Relaxed point defects in In2SnO5 (Pnma)

Each is one defect in a periodic cell, named by the atoms that it adds and removes. Nearby atoms may have rearranged, and its site needn't be the most stable one. Unless it was free, the lattice is the bulk crystal's, which may come from another functional.

Sn in place of one O atom (In32O79Sn17, charge +6), relaxed in r2SCAN:
128
Lattice="7.239 -7.3509 0 7.239 7.3509 0 0 0 15.129" pbc="T T T"
O 6.174 0.92 0.043
O 8.293 -0.936 0.074
O 8.293 2.775 0.074
O 11.577 -0.925 0.403
O 11.575 2.767 0.405
Sn 11.677 0.921 1.032
Sn 11.688 -2.765 1.065
Sn 4.45 -2.744 1.067
Sn 4.552 0.921 1.212
In 7.772 -6.433 1.313
In 7.819 -2.702 1.27
In 8.052 0.919 1.267
In 7.817 4.54 1.272
O 3.85 -0.893 1.453
O 3.851 2.734 1.455
O 9.956 -2.394 2.188
O 9.957 4.234 2.188
O 10.044 0.921 2.288
O 13.021 0.92 2.541
O 7.914 -4.584 2.602
O 5.795 -2.927 2.571
O 5.791 4.767 2.572
O 7.913 6.42 2.604
O 7.789 -0.83 2.721
O 7.787 2.672 2.72
O 5.587 0.923 2.949
O 2.719 0.918 3.155
In 9.798 -4.17 3.337
In 2.559 -1.342 3.339
In 9.709 -0.808 3.643
In 9.707 2.647 3.643
In 6.17 -4.689 3.832
In 13.408 -0.826 3.832
In 6.233 -1.303 3.918
In 6.225 3.138 3.913
Sn 4.226 0.916 4.459
O 4.273 -1.183 4.614
O 4.268 3.012 4.62
O 11.5 -0.771 4.78
O 11.5 2.609 4.781
O 9.366 -2.633 4.905
O 9.363 4.473 4.907
O 9.21 0.919 4.954
O 6.803 -6.432 5.055
O 6.445 -3.004 5.289
O 6.44 4.836 5.286
O 5.97 0.911 5.55
O 2.938 0.893 6.017
In 4.263 -2.948 6.185
In 11.502 -2.565 6.186
In 11.349 0.92 6.195
Sn 0.96 0.917 6.423
Sn 8.131 -2.778 6.49
Sn 7.968 0.915 6.512
Sn 8.123 4.606 6.49
O 7.466 -0.926 6.865
O 7.463 2.754 6.865
O 8.509 -4.642 7.151
O 1.229 -0.877 7.165
In 4.593 0.912 7.283
O 11.955 -0.771 7.448
O 4.709 -4.738 7.455
O 9.821 -2.446 7.643
O 9.813 4.284 7.643
O 4.551 -1.158 7.668
O 9.667 0.917 7.688
O 4.549 2.981 7.664
O 6.877 -6.427 8.065
O 6.752 -2.893 8.11
O 6.736 4.719 8.108
O 6.425 0.913 8.387
Sn 6.318 -4.671 8.748
Sn 13.567 -0.844 8.736
Sn 6.403 -1.069 8.782
Sn 6.399 2.896 8.782
In 9.995 -4.314 8.934
In 2.75 -1.206 8.933
In 10.202 -0.842 9.032
In 10.194 2.674 9.032
O 3.016 0.914 9.754
O 7.997 -4.579 9.92
O 8.085 -0.938 9.889
O 8.081 2.769 9.89
O 7.995 6.411 9.922
O 4.979 -4.618 10.185
O 12.224 -0.897 10.176
O 5.163 -0.982 10.341
O 5.156 2.813 10.339
O 2.945 -2.782 10.37
O 10.186 -2.735 10.37
O 10.173 0.917 10.377
In 1.119 0.917 11.11
In 8.293 0.914 11.243
In 8.301 -2.766 11.274
In 8.298 4.597 11.274
In 4.683 0.915 11.382
In 11.921 0.914 11.515
In 4.664 -2.724 11.559
In 4.668 4.56 11.555
O 6.593 -6.432 12.312
O 8.815 -4.698 12.351
O 6.569 -2.83 12.415
O 1.575 -0.818 12.351
O 6.582 0.919 12.404
O 6.57 4.667 12.415
O 8.647 -0.961 12.526
O 8.648 2.797 12.526
O 11.619 -0.931 12.773
O 11.619 2.767 12.775
O 4.415 -0.778 12.896
O 4.417 2.616 12.896
In 6.414 -4.611 13.74
In 6.587 -0.89 13.686
In 6.591 2.729 13.685
In 6.415 6.452 13.741
Sn 9.994 -0.967 14.024
Sn 2.654 -0.831 13.976
Sn 2.656 2.672 13.975
Sn 9.995 2.807 14.024
O 10.379 -2.874 14.519
O 3.139 -2.636 14.519
O 10.16 0.92 14.565
O 3.016 0.92 14.877
O 6.102 -2.537 15.018
O 13.404 0.921 14.964
O 6.103 4.379 15.018
O 8.158 -4.553 15.093
O 8.158 6.394 15.095

Sn in place of one O atom (In32O79Sn17, charge +5, atomic moments summing to 0.8 μB), loosely relaxed in r2SCAN:
128
Lattice="7.239 -7.3509 0 7.239 7.3509 0 0 0 15.129" pbc="T T T"
O 8.222 -4.662 0.136
O 0.904 -0.777 0.072
O 8.153 -0.885 0.18
O 8.129 2.634 0.171
O 4.134 -0.933 0.545
O 11.51 -0.92 0.499
O 4.18 2.752 0.541
O 11.259 2.776 0.646
Sn 4.488 -2.764 1.135
Sn 11.738 -2.749 1.119
Sn 4.516 0.908 1.095
Sn 11.701 0.931 1.087
In 7.864 -6.414 1.419
In 7.956 -2.797 1.413
In 7.988 4.616 1.369
In 8.018 0.897 1.468
O 10.096 -2.769 2.339
O 2.884 0.923 2.326
O 10.077 0.872 2.338
O 2.85 -2.716 2.366
O 6.001 0.904 2.404
O 5.87 -2.783 2.585
O 13.076 0.927 2.568
O 5.867 4.615 2.583
O 7.972 -4.624 2.796
O 7.983 -0.983 2.811
O 7.995 2.802 2.792
O 7.97 6.467 2.757
In 9.867 -4.588 3.631
In 9.871 -0.956 3.625
In 2.611 -0.921 3.635
In 9.876 2.779 3.603
In 13.439 -0.918 3.832
In 6.199 -4.602 3.856
In 6.254 -0.992 3.875
In 6.265 2.836 3.861
O 4.391 -0.956 4.695
O 4.401 2.796 4.687
O 11.589 -0.899 4.773
O 11.578 2.728 4.772
O 9.557 0.915 4.914
O 9.513 -2.75 4.96
O 9.513 4.58 4.956
O 2.4 0.922 5.06
O 6.493 0.921 5.116
O 6.493 -6.435 5.194
O 6.504 -2.892 5.246
O 6.514 4.727 5.229
In 4.454 0.92 5.971
In 4.302 -2.831 6.101
In 11.556 -2.682 6.101
In 11.549 0.916 6.143
Sn 8.094 -6.432 6.344
Sn 8.191 0.918 6.301
Sn 8.16 -2.781 6.433
Sn 8.161 4.619 6.425
O 7.57 -0.854 6.865
O 7.576 2.692 6.863
O 8.573 -4.675 7.081
O 1.339 -0.838 7.072
O 4.523 -0.941 7.342
O 4.524 2.776 7.334
O 4.713 -4.706 7.448
O 11.946 -0.806 7.44
O 9.829 -2.455 7.627
O 9.829 4.294 7.621
O 9.722 0.919 7.667
O 6.757 -2.918 8.021
O 6.736 4.756 7.99
O 6.862 -6.433 8.052
Sn 6.323 -1.057 8.509
Sn 6.333 2.895 8.504
O 6.021 0.92 8.632
Sn 6.308 -4.675 8.746
Sn 13.538 -0.842 8.736
In 10.006 -4.269 8.79
In 2.763 -1.242 8.793
In 10.145 -0.82 8.976
In 10.148 2.661 8.972
O 2.839 0.924 9.481
O 7.929 -0.946 9.798
O 7.929 2.796 9.798
O 7.994 -4.591 9.911
O 7.984 6.414 9.887
O 4.893 -1.167 9.994
O 4.894 3.022 9.976
O 4.974 -4.663 10.198
O 12.197 -0.853 10.181
Sn 4.737 0.929 10.216
O 2.86 -2.882 10.318
O 10.097 -2.645 10.339
O 10.111 0.923 10.368
In 8.19 0.926 11.121
In 8.221 -2.737 11.186
In 1.137 0.909 11.164
In 8.23 4.596 11.2
In 4.584 -2.838 11.502
In 11.854 0.93 11.55
In 4.615 4.678 11.485
O 6.223 0.952 11.621
O 6.567 -6.469 12.321
O 6.521 -2.901 12.337
O 1.663 -0.876 12.323
O 6.531 4.768 12.366
O 8.724 -4.628 12.456
O 8.435 -0.855 12.562
O 8.453 2.698 12.559
O 11.504 -0.903 12.795
O 11.51 2.755 12.832
In 4.62 0.888 12.925
O 4.414 3.022 12.942
O 4.428 -1.233 12.994
In 6.519 -4.665 13.708
In 6.582 -1.202 13.824
In 13.584 -0.836 13.823
In 6.593 3.001 13.794
Sn 9.854 -0.897 14.024
Sn 9.866 -4.509 14.085
Sn 2.578 -0.998 14.071
Sn 9.853 2.729 14.055
O 3.06 0.915 14.348
O 5.973 0.891 14.54
O 10.208 0.906 14.583
O 10.043 -2.696 14.712
O 9.861 4.551 14.753
O 6.177 -2.897 15.043
O 13.337 1.001 14.976
O 6.222 4.666 15.05

Sn in place of one In atom (In31O80Sn17, charge +1), loosely relaxed in r2SCAN:
128
Lattice="7.239 -7.3509 0 7.239 7.3509 0 0 0 15.129" pbc="T T T"
O 8.265 -4.59 0.085
O 1.026 -0.929 0.084
O 8.286 -0.922 0.126
O 8.285 2.755 0.126
O 4.122 -0.922 0.645
O 11.432 -0.924 0.581
O 4.125 2.756 0.644
O 11.429 2.759 0.582
Sn 4.499 -2.758 1.112
Sn 11.739 -2.759 1.113
Sn 4.505 0.917 1.117
Sn 11.732 0.918 1.096
In 7.905 -6.435 1.383
In 7.904 -2.751 1.393
In 7.901 0.916 1.4
In 7.904 4.583 1.395
O 2.799 -2.774 2.309
O 10.037 -2.738 2.309
O 2.791 0.918 2.312
O 10.044 0.918 2.303
O 5.824 -2.757 2.616
O 5.822 0.919 2.623
O 13.077 0.92 2.579
O 5.825 4.595 2.615
O 7.903 -4.589 2.761
O 7.89 -0.918 2.784
O 7.893 2.754 2.784
O 7.902 6.426 2.762
In 9.797 -4.593 3.615
In 2.556 -0.918 3.616
In 9.786 -0.908 3.63
In 9.789 2.75 3.629
In 6.179 -4.592 3.922
In 13.42 -0.917 3.924
In 6.179 2.761 3.949
In 6.175 -0.92 3.951
O 4.274 -0.922 4.78
O 11.521 -0.905 4.769
O 11.52 2.744 4.771
O 4.276 2.759 4.779
O 9.446 -2.758 4.959
O 2.218 0.919 4.969
O 9.431 0.92 4.951
O 9.445 4.597 4.96
O 6.436 -6.43 5.228
O 6.424 -2.774 5.273
O 6.417 0.92 5.259
O 6.423 4.612 5.272
In 4.265 -2.759 6.145
In 11.505 -2.755 6.144
In 4.298 0.917 6.166
In 11.54 0.918 6.173
Sn 8.116 -6.431 6.452
Sn 8.127 -2.767 6.471
Sn 8.116 0.92 6.463
Sn 8.125 4.605 6.471
O 7.76 -0.928 6.944
O 7.758 2.766 6.945
O 7.799 -4.603 6.993
O 7.795 6.442 6.99
O 4.645 -4.55 7.429
O 11.882 -0.963 7.429
O 4.676 -0.945 7.436
O 4.677 2.782 7.435
O 9.822 -2.765 7.694
O 2.602 0.918 7.714
O 9.832 0.92 7.672
O 9.82 4.601 7.694
O 6.567 -6.431 8.086
O 6.706 0.918 8.188
O 6.834 -2.773 8.339
O 6.831 4.611 8.339
Sn 6.323 -4.606 8.664
Sn 6.361 -0.922 8.667
Sn 13.56 -0.904 8.664
Sn 6.361 2.758 8.667
In 2.971 -0.923 8.94
In 10.176 -0.922 8.948
In 2.973 2.758 8.941
In 10.177 2.762 8.95
O 8.014 -4.751 9.923
O 8.059 -0.904 9.889
O 0.775 -0.764 9.922
O 8.059 2.738 9.89
O 4.992 -4.581 10.163
O 5.016 -0.897 10.164
O 12.231 -0.937 10.164
O 5.017 2.729 10.165
O 10.17 -2.803 10.35
O 10.188 0.918 10.33
O 2.93 -2.712 10.35
O 2.931 0.917 10.415
In 8.278 -2.761 11.162
Sn 1.082 0.918 11.22
In 8.304 0.916 11.192
In 8.278 4.592 11.164
In 4.67 -2.756 11.505
In 4.705 0.914 11.521
In 11.895 0.915 11.487
In 4.671 4.586 11.505
O 6.594 -6.436 12.27
O 6.588 -2.806 12.34
O 6.588 4.637 12.341
O 6.597 0.916 12.366
O 8.692 -4.721 12.478
O 8.646 -0.941 12.518
O 1.452 -0.797 12.476
O 8.645 2.774 12.519
O 4.459 -0.929 12.816
O 11.681 -0.905 12.804
O 11.68 2.737 12.804
O 4.459 2.758 12.817
In 6.587 -0.918 13.743
In 6.585 2.751 13.745
In 6.53 -4.582 13.764
In 6.529 6.415 13.765
Sn 2.746 -0.913 14.023
Sn 9.973 -0.921 14.017
Sn 2.748 2.745 14.024
Sn 9.973 2.754 14.017
O 3.101 -2.755 14.466
O 10.338 -2.762 14.468
O 3.117 0.915 14.502
O 10.32 0.917 14.5
O 6.2 -2.735 15.01
O 6.203 0.915 15.023
O 13.437 0.917 14.965
O 6.2 4.568 15.011

In in place of one O atom (In33O79Sn16, charge +3), loosely relaxed in r2SCAN:
128
Lattice="7.239 -7.3509 0 7.239 7.3509 0 0 0 15.129" pbc="T T T"
O 8.239 -4.663 0.119
O 1 -0.854 0.118
O 8.273 -0.861 0.126
O 8.273 2.702 0.126
O 11.434 -0.929 0.605
O 11.428 2.763 0.609
O 4.036 -0.9 0.662
O 4.039 2.736 0.661
Sn 11.731 -2.77 1.116
Sn 4.492 -2.746 1.112
Sn 4.507 0.917 1.143
Sn 11.746 0.917 1.081
In 7.872 -6.432 1.435
In 7.941 -2.748 1.393
In 7.866 0.92 1.401
In 7.938 4.584 1.396
O 2.812 -2.768 2.338
O 10.053 -2.746 2.341
O 2.793 0.918 2.333
O 10.042 0.916 2.27
O 5.804 -2.76 2.625
O 5.811 0.919 2.634
O 13.074 0.92 2.605
O 5.805 4.595 2.627
O 7.926 -4.585 2.783
O 7.874 -0.92 2.774
O 7.876 2.757 2.776
O 7.925 6.424 2.784
In 9.803 -0.907 3.559
In 9.807 2.745 3.557
In 9.812 -4.58 3.656
In 2.574 -0.936 3.654
In 6.184 -4.604 3.885
In 6.136 -0.936 3.901
In 13.421 -0.906 3.887
In 6.139 2.772 3.905
O 4.288 -0.977 4.831
O 11.528 -0.847 4.758
O 11.53 2.684 4.757
O 4.289 2.813 4.834
O 9.403 -2.673 4.926
O 9.45 0.917 4.872
O 9.404 4.507 4.925
O 2.338 0.918 5.045
O 6.382 0.916 5.201
O 6.534 -6.432 5.26
O 6.4 -2.849 5.26
O 6.401 4.687 5.26
In 4.248 -2.906 6.097
In 11.487 -2.605 6.098
In 11.578 0.921 6.146
In 4.365 0.914 6.208
Sn 8.141 0.916 6.314
Sn 8.047 -2.653 6.404
Sn 8.048 4.489 6.405
Sn 0.944 0.917 6.451
O 7.451 -0.797 6.923
O 7.452 2.631 6.922
O 8.307 -4.543 7.02
O 1.072 -0.972 7.02
O 4.77 -4.697 7.446
O 12.008 -0.814 7.447
O 9.728 -2.293 7.548
O 4.502 -1.293 7.509
O 4.501 3.137 7.515
O 9.73 4.129 7.548
O 9.768 0.918 7.615
O 2.838 0.919 7.946
O 6.895 -6.433 8.096
O 6.882 -2.829 8.229
O 6.882 4.666 8.228
O 5.713 0.919 8.277
In 9.863 -4.133 8.595
In 2.627 -1.382 8.597
Sn 6.284 -0.995 8.646
Sn 6.282 2.832 8.645
Sn 6.386 -4.643 8.717
Sn 6.385 6.48 8.717
In 10.204 -0.78 8.987
In 10.206 2.616 8.988
In 4.031 0.917 9.725
O 7.963 -0.795 9.829
O 7.963 2.631 9.828
O 8.137 -4.663 9.883
O 0.898 -0.853 9.882
O 5.055 -4.654 10.184
O 2.92 -2.867 10.245
O 10.159 -2.649 10.244
O 5.03 -0.987 10.215
O 12.294 -0.863 10.184
O 5.03 2.82 10.217
O 10.177 0.917 10.389
In 8.313 -2.72 11.21
In 8.208 0.918 11.201
In 8.312 4.554 11.209
In 1.192 0.916 11.277
In 4.67 -2.778 11.474
In 4.668 4.612 11.473
In 11.921 0.915 11.568
O 6.62 -6.436 12.346
O 6.593 -2.819 12.333
In 4.514 0.92 12.332
O 6.592 4.654 12.332
O 8.743 -4.58 12.484
O 1.508 -0.937 12.481
O 8.645 -0.928 12.507
O 6.561 0.917 12.483
O 8.645 2.763 12.507
O 11.649 -0.965 12.802
O 11.651 2.796 12.802
O 4.463 -1.13 12.955
O 4.461 2.969 12.956
In 6.532 -4.606 13.747
In 6.53 6.44 13.749
In 6.633 -0.982 13.772
In 6.633 2.82 13.772
Sn 9.969 -0.913 14.027
Sn 9.97 2.746 14.026
Sn 9.926 -4.547 14.1
Sn 2.686 -0.968 14.098
O 3.263 0.918 14.159
O 10.418 0.917 14.428
O 2.927 -2.793 14.655
O 10.155 -2.723 14.664
O 6.218 -2.751 15.039
O 6.141 0.919 15.031
O 13.422 0.917 14.991
O 6.218 4.586 15.04

In in place of one O atom (In33O79Sn16, charge +5), loosely relaxed in r2SCAN:
128
Lattice="7.239 -7.3509 0 7.239 7.3509 0 0 0 15.129" pbc="T T T"
O 6.125 0.918 0.003
O 8.187 -4.486 0.055
O 8.297 -0.899 0.082
O 8.299 2.73 0.084
O 8.181 6.327 0.052
O 11.676 -0.91 0.378
O 11.645 2.748 0.395
Sn 4.489 -2.769 1.053
Sn 11.73 -2.742 1.052
Sn 11.765 0.918 1.051
Sn 4.463 0.922 1.171
In 7.809 -2.656 1.305
O 3.809 -0.935 1.273
In 8.007 0.917 1.302
O 3.807 2.777 1.278
In 7.816 4.49 1.306
In 7.905 -6.432 1.409
O 10 -2.345 2.172
O 9.996 4.193 2.179
O 10.096 0.918 2.275
O 5.812 -2.861 2.581
O 13.095 0.919 2.573
O 5.808 4.696 2.585
O 7.928 -4.512 2.687
O 7.813 -0.81 2.743
O 7.816 2.649 2.744
O 7.922 6.349 2.686
O 2.671 0.916 2.758
O 5.591 0.926 2.829
In 9.829 -4.104 3.315
In 2.582 -1.402 3.322
In 9.745 -0.783 3.641
In 9.745 2.625 3.643
In 6.187 -4.643 3.855
In 13.42 -0.87 3.854
In 6.239 -1.19 3.969
In 6.229 3.017 3.958
In 4.097 0.914 4.297
O 4.255 -1.236 4.595
O 4.245 3.056 4.607
O 11.528 -0.774 4.781
O 11.528 2.619 4.785
O 9.38 -2.59 4.928
O 9.377 4.435 4.94
O 9.272 0.921 4.956
O 6.734 -6.426 5.117
O 6.457 -2.958 5.303
O 6.445 4.784 5.297
O 6.123 0.911 5.384
O 2.842 0.86 5.944
In 4.247 -2.931 6.175
In 11.498 -2.575 6.174
In 11.442 0.925 6.201
Sn 8.139 -2.767 6.51
Sn 0.921 0.925 6.459
Sn 8.015 0.914 6.492
Sn 8.12 4.6 6.514
O 7.493 -0.912 6.892
O 7.493 2.74 6.896
In 4.652 0.911 7.014
O 8.484 -4.634 7.197
O 1.138 -0.877 7.221
O 11.98 -0.783 7.443
O 4.718 -4.707 7.461
O 4.532 -1.112 7.608
O 4.524 2.929 7.607
O 9.836 -2.457 7.671
O 9.703 0.92 7.685
O 9.812 4.32 7.685
O 6.845 -6.409 8.108
O 6.744 -2.865 8.132
O 6.704 4.687 8.127
O 6.359 0.913 8.328
Sn 13.598 -0.857 8.74
Sn 6.325 -4.643 8.775
Sn 6.358 -1.042 8.776
Sn 6.352 2.866 8.777
In 10.031 -4.33 8.973
In 2.804 -1.183 8.992
In 10.211 -0.835 9.029
In 10.186 2.678 9.033
O 8.034 -0.913 9.899
O 2.944 0.92 9.892
O 8.032 2.747 9.899
O 7.998 -4.562 9.956
O 8.005 6.4 9.953
O 4.966 -4.609 10.192
O 12.228 -0.895 10.168
O 5.042 -0.994 10.285
O 5.05 2.823 10.292
O 2.915 -2.808 10.404
O 10.159 -2.708 10.391
O 10.165 0.917 10.374
In 1.103 0.918 11.17
In 8.275 0.916 11.233
In 8.274 -2.746 11.28
In 8.27 4.587 11.288
In 4.623 0.92 11.405
In 11.917 0.914 11.516
In 4.633 -2.734 11.59
In 4.644 4.576 11.57
O 6.577 -6.437 12.33
O 8.716 -4.662 12.45
O 6.543 -2.79 12.411
O 1.489 -0.848 12.443
O 6.537 0.916 12.366
O 6.542 4.632 12.418
O 8.634 -0.93 12.534
O 8.632 2.763 12.536
O 11.628 -0.913 12.767
O 11.634 2.744 12.779
O 4.376 -0.789 12.89
O 4.374 2.627 12.889
In 6.568 -0.87 13.693
In 6.569 2.702 13.693
In 6.472 -4.61 13.758
In 6.455 6.449 13.771
Sn 9.886 -4.633 14.03
Sn 2.646 -0.878 14.031
Sn 9.996 -0.939 14.016
Sn 9.997 2.77 14.021
O 10.419 -2.817 14.479
O 3.175 -2.697 14.475
O 10.243 0.914 14.574
O 2.955 0.92 14.818
O 6.132 -2.539 15.004
O 13.528 0.928 15.006
O 6.138 4.366 15.009

In in place of one O atom (In33O79Sn16, charge +4, atomic moments summing to 0.7 μB), loosely relaxed in r2SCAN:
128
Lattice="7.239 -7.3509 0 7.239 7.3509 0 0 0 15.129" pbc="T T T"
O 8.218 -4.661 0.091
O 0.976 -0.855 0.091
O 8.279 -0.863 0.13
O 8.278 2.702 0.13
O 11.451 -0.932 0.585
O 11.446 2.769 0.586
O 4.004 -0.887 0.665
O 4.007 2.724 0.664
Sn 11.714 -2.778 1.115
Sn 4.475 -2.735 1.11
Sn 11.722 0.919 1.093
Sn 4.508 0.918 1.16
In 7.86 -6.431 1.437
In 7.926 -2.749 1.402
In 7.852 0.92 1.408
In 7.923 4.583 1.404
O 2.795 -2.771 2.326
O 10.036 -2.742 2.329
O 2.787 0.92 2.35
O 10.023 0.918 2.266
O 5.788 -2.753 2.622
O 5.808 0.92 2.646
O 13.055 0.921 2.606
O 5.791 4.59 2.624
O 7.918 -4.587 2.774
O 7.864 -0.924 2.774
O 7.865 2.759 2.776
O 7.917 6.427 2.774
In 9.791 -0.908 3.563
In 9.793 2.748 3.562
In 9.808 -4.573 3.655
In 2.57 -0.939 3.652
In 6.16 -4.599 3.871
In 6.133 -0.94 3.911
In 13.401 -0.909 3.872
In 6.136 2.778 3.915
O 4.283 -0.973 4.846
O 11.514 -0.853 4.757
O 11.513 2.689 4.758
O 4.285 2.809 4.849
O 9.406 -2.684 4.913
O 9.442 0.917 4.879
O 9.406 4.523 4.912
O 2.348 0.919 5.068
O 6.498 -6.432 5.234
O 6.375 0.917 5.203
O 6.393 -2.863 5.26
O 6.394 4.702 5.262
In 4.247 -2.903 6.101
In 11.486 -2.611 6.101
In 11.549 0.917 6.135
In 4.36 0.917 6.185
Sn 8.13 0.917 6.318
Sn 8.128 -6.433 6.411
Sn 8.052 -2.67 6.385
Sn 8.055 4.508 6.386
O 7.458 -0.816 6.902
O 7.46 2.652 6.9
O 8.321 -4.561 7.008
O 1.086 -0.953 7.009
O 4.758 -4.699 7.448
O 11.996 -0.818 7.448
O 9.725 -2.307 7.542
O 4.521 -1.295 7.547
O 9.729 4.144 7.542
O 9.748 0.918 7.621
O 4.521 3.137 7.551
O 2.863 0.92 8.031
O 6.883 -6.434 8.081
O 6.907 -2.846 8.243
O 5.801 0.918 8.242
O 6.91 4.682 8.244
In 9.85 -4.148 8.593
In 2.614 -1.366 8.596
Sn 6.321 -1.005 8.638
Sn 6.321 2.842 8.637
Sn 6.371 -4.653 8.716
Sn 13.609 -0.863 8.716
In 10.203 -0.789 8.979
In 10.204 2.626 8.979
In 4.174 0.918 9.671
O 7.982 -0.816 9.834
O 7.983 2.649 9.832
O 8.131 -4.699 9.885
O 0.891 -0.819 9.885
O 5.054 -4.648 10.19
O 2.939 -2.835 10.242
O 10.179 -2.681 10.241
O 12.293 -0.868 10.191
O 5.068 -0.93 10.253
O 5.073 2.762 10.256
O 10.178 0.917 10.382
In 8.336 -2.745 11.225
In 8.218 0.917 11.187
In 8.334 4.576 11.223
In 1.097 0.915 11.283
In 4.672 -2.786 11.491
In 4.672 4.619 11.489
In 11.903 0.918 11.572
O 6.605 -2.852 12.337
O 6.605 4.685 12.339
O 6.58 -6.435 12.393
O 8.815 -4.624 12.427
O 1.579 -0.895 12.424
In 4.576 0.916 12.371
O 8.65 -0.949 12.506
O 6.615 0.918 12.502
O 8.651 2.782 12.506
O 11.638 -0.966 12.801
O 11.64 2.798 12.802
O 4.477 -1.129 12.948
O 4.476 2.963 12.947
In 6.472 -4.609 13.79
In 6.659 -0.992 13.774
In 6.658 2.828 13.774
In 6.464 6.442 13.795
Sn 9.968 -0.913 14.032
Sn 9.969 2.747 14.031
Sn 9.916 -4.558 14.094
Sn 2.673 -0.958 14.094
O 3.271 0.917 14.132
O 10.425 0.917 14.415
O 2.935 -2.783 14.631
O 10.167 -2.733 14.638
O 6.209 -2.735 15.043
O 6.131 0.918 15.033
O 13.407 0.92 15.02
O 6.206 4.57 15.044

In in place of one Sn atom (In33O80Sn15, charge -1), loosely relaxed in r2SCAN:
128
Lattice="7.239 -7.3509 0 7.239 7.3509 0 0 0 15.129" pbc="T T T"
O 8.279 -4.603 0.122
O 1.04 -0.912 0.122
O 8.276 -0.927 0.119
O 8.275 2.763 0.119
O 4.17 -0.921 0.611
O 11.385 -0.92 0.621
O 4.171 2.758 0.61
O 11.385 2.758 0.62
Sn 4.502 -2.758 1.109
Sn 11.741 -2.756 1.109
Sn 4.506 0.919 1.103
Sn 11.735 0.919 1.098
In 7.895 -6.433 1.396
In 7.905 -2.77 1.397
In 7.908 0.917 1.391
In 7.904 4.604 1.396
O 10.04 -2.769 2.312
O 2.8 -2.743 2.311
O 2.793 0.919 2.27
O 10.036 0.919 2.311
O 5.834 -2.768 2.604
O 5.823 0.921 2.613
O 13.068 0.92 2.583
O 5.833 4.607 2.605
O 7.896 -4.6 2.788
O 7.896 -0.92 2.774
O 7.896 2.759 2.774
O 7.895 6.438 2.787
In 9.796 -4.612 3.639
In 2.557 -0.898 3.639
In 9.785 -0.928 3.632
In 9.786 2.769 3.631
In 6.187 -0.928 3.948
In 6.187 2.77 3.949
In 6.175 -4.606 3.958
In 13.412 -0.903 3.957
O 4.296 -0.959 4.772
O 11.501 -0.944 4.777
O 4.296 2.796 4.773
O 11.502 2.781 4.776
O 2.317 0.919 4.918
O 9.439 0.92 4.943
O 9.424 -2.769 4.951
O 9.424 4.606 4.95
O 6.339 -6.432 5.22
O 6.427 -2.763 5.251
O 6.417 0.919 5.25
O 6.428 4.605 5.25
In 4.287 -2.758 6.171
In 11.527 -2.76 6.172
In 4.265 0.917 6.163
In 11.549 0.917 6.177
In 0.904 0.917 6.425
Sn 8.12 -2.78 6.472
Sn 8.126 0.918 6.455
Sn 8.12 4.616 6.471
O 7.775 -0.928 6.93
O 7.773 2.764 6.928
O 7.736 -4.591 7.002
O 7.745 6.426 7.01
O 4.65 -4.579 7.437
O 4.671 -0.938 7.432
O 11.889 -0.937 7.437
O 4.672 2.772 7.431
O 9.828 -2.76 7.687
O 2.669 0.917 7.729
O 9.829 0.919 7.675
O 9.829 4.592 7.686
O 6.725 0.918 8.181
O 6.706 4.571 8.248
O 6.624 -6.435 8.287
O 6.709 -2.737 8.25
Sn 6.364 -4.586 8.66
Sn 6.347 -0.904 8.676
Sn 6.348 2.74 8.675
Sn 6.365 6.418 8.662
In 2.943 -0.903 8.944
In 10.202 -0.926 8.948
In 2.944 2.736 8.944
In 10.204 2.763 8.95
O 8.059 -4.593 9.895
O 8.065 -0.907 9.878
O 8.066 2.739 9.877
O 8.059 6.424 9.898
O 5.032 -4.576 10.175
O 5.032 -0.9 10.183
O 12.269 -0.943 10.175
O 5.032 2.731 10.182
O 2.96 -2.75 10.343
O 10.199 -2.769 10.341
O 10.206 0.917 10.336
O 2.949 0.915 10.389
In 8.296 -2.763 11.17
In 1.044 0.915 11.173
In 8.306 0.915 11.181
In 8.297 4.591 11.171
In 4.685 -2.759 11.489
In 4.679 0.914 11.514
In 11.934 0.915 11.473
In 4.685 4.589 11.489
O 6.577 -6.434 12.345
O 6.581 -2.752 12.344
O 6.581 4.586 12.344
O 6.585 0.917 12.353
O 8.642 -4.59 12.53
O 1.403 -0.929 12.53
O 8.655 -0.922 12.515
O 8.654 2.755 12.515
O 4.444 -0.932 12.819
O 11.68 -0.919 12.815
O 4.443 2.764 12.818
O 11.679 2.752 12.815
In 6.576 -4.594 13.729
In 6.575 -0.922 13.735
In 6.574 2.76 13.737
In 6.576 6.432 13.729
Sn 2.738 -0.921 14.018
Sn 9.978 -0.923 14.016
Sn 2.738 2.756 14.018
Sn 9.978 2.758 14.016
O 3.083 -2.757 14.508
O 10.322 -2.758 14.508
O 3.111 0.918 14.48
O 10.311 0.918 14.506
O 6.205 -2.764 15.007
O 6.211 0.918 15.009
O 13.436 0.919 14.994
O 6.205 4.602 15.007
